Relaxed structures: P63/mmc Ta2GaC(0001) on Im-3m W(110)

5 cells of Ta2GaC(0001) on 6 of W(110), with [1-100] along [1-1-1]; the film is strained by +2.0% and −0.1% in the plane and −0.9% along its normal. The learned potential PET-MAD placed the film on the substrate, for up to three pairs of terminations. DFT then relaxed up to 6 Å on each side of the interface, with the rest of the substrate held and the rest of the film rigid, and the same atoms of each slab alone.

The interface (10 C, 10 Ga, 20 Ta and 36 W atoms), relaxed in r2SCAN+rVV10:
76
Lattice="5.4713 0 0 -2.7356 7.7376 0 0 0 38.4" pbc="T T F"
W 0.913 1.292 6.783
W 3.648 1.292 6.783
W 0.001 3.872 6.783
W 2.737 3.872 6.783
W -0.911 6.451 6.783
W 1.825 6.451 6.783
W 0.001 0.001 8.934
W 2.737 0.001 8.934
W -0.911 2.58 8.934
W 1.825 2.58 8.934
W -1.823 5.16 8.934
W 0.913 5.16 8.934
W 0.912 1.29 11.162
W 3.648 1.29 11.162
W 0 3.869 11.162
W 2.736 3.869 11.162
W -0.912 6.448 11.162
W 1.824 6.448 11.162
W 0.001 0.001 13.394
W 2.736 0.004 13.396
W -0.912 2.583 13.4
W 1.824 2.582 13.39
W -1.824 5.16 13.388
W 0.912 5.159 13.399
W 0.902 1.303 15.63
W 3.636 1.299 15.621
W -0.005 3.874 15.623
W 2.737 3.869 15.638
W -0.909 6.443 15.624
W 1.842 6.443 15.619
W 0.014 0.087 17.838
W -0.013 7.666 17.809
W 1.779 2.573 17.881
W 4.472 2.586 17.893
W -1.791 5.183 17.891
W 0.988 5.161 17.859
Ta 2.8 0.792 20.306
Ta 2.745 3.789 20.264
Ta -0.068 5.335 20.327
Ta 2.713 6.793 20.299
Ta 0.073 2.192 20.356
C -0.893 3.75 21.545
C -0.915 6.907 21.517
C 4.585 0.666 21.557
C 1.859 2.252 21.596
C 1.796 5.314 21.561
Ta 0.923 0.669 22.78
Ta 3.66 2.235 22.789
Ta 0.921 3.788 22.79
Ta -1.825 5.32 22.774
Ta 0.905 6.881 22.778
Ga 2.722 0.683 24.921
Ga -0.014 2.23 24.921
Ga 2.722 3.778 24.921
Ga -0.014 5.325 24.921
Ga 2.722 6.873 24.921
Ta 0.919 0.685 27.059
Ta 3.655 2.232 27.059
Ta 0.919 3.78 27.059
Ta -1.817 5.327 27.059
Ta 0.919 6.875 27.059
C 4.572 0.683 28.299
C 1.837 2.23 28.299
C -0.899 3.778 28.299
C 1.837 5.325 28.299
C -0.899 6.873 28.299
Ta 2.754 0.684 29.52
Ta 0.018 2.231 29.52
Ta 2.754 3.779 29.52
Ta 0.018 5.327 29.52
Ta 2.754 6.874 29.52
Ga 0.942 0.681 31.629
Ga 3.677 2.228 31.629
Ga 0.942 3.776 31.629
Ga -1.794 5.324 31.629
Ga 0.942 6.871 31.629

The strained slab of P63/mmc Ta2GaC(0001) alone (10 C, 10 Ga and 20 Ta atoms), relaxed in r2SCAN+rVV10:
40
Lattice="5.4713 0 0 -2.7356 7.7376 0 0 0 25.6" pbc="T T F"
Ta 2.731 0.704 7.192
Ta -0.004 2.252 7.192
Ta 2.732 3.799 7.192
Ta -0.004 5.347 7.192
Ta 2.731 6.894 7.192
C 4.552 0.705 8.354
C 1.816 2.253 8.354
C -0.919 3.8 8.354
C 1.816 5.348 8.354
C -0.919 6.895 8.354
Ta 0.904 0.708 9.591
Ta 3.639 2.256 9.591
Ta 0.904 3.804 9.591
Ta -1.832 5.351 9.591
Ta 0.904 6.899 9.591
Ga 2.705 0.703 11.739
Ga -0.03 2.251 11.739
Ga 2.705 3.798 11.739
Ga -0.03 5.346 11.739
Ga 2.705 6.893 11.739
Ta 0.903 0.705 13.877
Ta 3.639 2.253 13.877
Ta 0.903 3.8 13.877
Ta -1.833 5.348 13.877
Ta 0.903 6.895 13.877
C 4.556 0.703 15.117
C 1.821 2.251 15.117
C -0.915 3.798 15.117
C 1.821 5.346 15.117
C -0.915 6.893 15.117
Ta 2.738 0.704 16.338
Ta 0.002 2.252 16.338
Ta 2.738 3.8 16.338
Ta 0.002 5.347 16.338
Ta 2.738 6.895 16.338
Ga 0.926 0.701 18.447
Ga 3.661 2.249 18.447
Ga 0.926 3.796 18.447
Ga -1.81 5.344 18.447
Ga 0.926 6.891 18.447
